Relaxed surfaces of HfFeAs (Pnma)

Miller indices refer to the conventional cell with roughly a = 6.5 Å, b = 3.8 Å, c = 7.3 Å. A slab's termination, or an adsorbate's site, needn't be the most stable one. Unless it was free, the lattice is the bulk crystal's, which may come from another functional.

A (013) slab (24 As, 24 Fe and 24 Hf atoms), relaxed in r2SCAN:
72
Lattice="6.5393 0 0 0 13.4527 0 0 0 26.591" pbc="T T F"
As 1.658 0.901 7.534
As 1.612 7.628 7.535
Hf 3.001 5.274 7.735
Hf 0.269 12.001 7.735
As 5.024 3.538 8.019
As 4.785 10.264 8.018
Fe 0.922 3.162 8.105
Fe 2.348 9.888 8.105
Fe 5.779 1.145 8.28
Fe 4.03 7.871 8.28
Hf 6.239 5.917 8.541
Hf 3.57 12.643 8.54
Hf 3.048 2.273 9.503
Hf 0.222 9 9.503
Fe 0.863 0.314 9.928
As 1.673 4.669 9.916
Fe 2.406 7.04 9.928
As 1.597 11.396 9.916
Fe 4.121 4.931 10.22
Fe 5.688 11.657 10.22
As 4.945 0.567 10.47
As 4.864 7.294 10.47
Hf 6.234 2.978 10.556
Hf 3.575 9.705 10.556
Hf 0.251 6 11.775
Hf 3.019 12.726 11.775
As 1.7 1.655 11.89
As 1.57 8.382 11.89
Fe 2.415 3.995 12.117
Fe 0.855 10.721 12.118
Fe 4.12 1.967 12.383
Fe 5.689 8.693 12.383
As 4.827 4.326 12.516
As 4.982 11.052 12.516
Hf 3.523 6.715 12.759
Hf 6.286 13.441 12.759
Hf 0.253 2.998 13.832
Hf 3.017 9.724 13.832
As 1.557 5.386 14.075
As 1.712 12.113 14.075
Fe 2.419 1.019 14.208
Fe 0.85 7.745 14.208
Fe 5.685 5.717 14.473
Fe 4.124 12.444 14.474
As 4.84 1.331 14.701
As 4.969 8.057 14.701
Hf 3.52 3.713 14.816
Hf 6.289 10.439 14.816
Hf 0.305 0.008 16.035
Hf 2.964 6.734 16.035
As 1.594 2.419 16.121
As 1.675 9.145 16.121
Fe 0.851 4.782 16.371
Fe 2.418 11.508 16.371
Fe 5.676 2.672 16.663
As 4.943 5.043 16.675
Fe 4.133 9.398 16.663
As 4.866 11.769 16.675
Hf 3.491 0.713 17.088
Hf 6.318 7.439 17.088
Hf 2.969 3.796 18.051
Hf 0.3 10.522 18.05
Fe 0.76 1.841 18.311
Fe 2.509 8.567 18.311
Fe 4.191 6.55 18.486
Fe 5.617 13.277 18.486
As 1.754 6.174 18.573
As 1.515 12.901 18.572
Hf 6.271 4.438 18.856
Hf 3.538 11.164 18.856
As 4.881 2.085 19.057
As 4.927 8.811 19.056
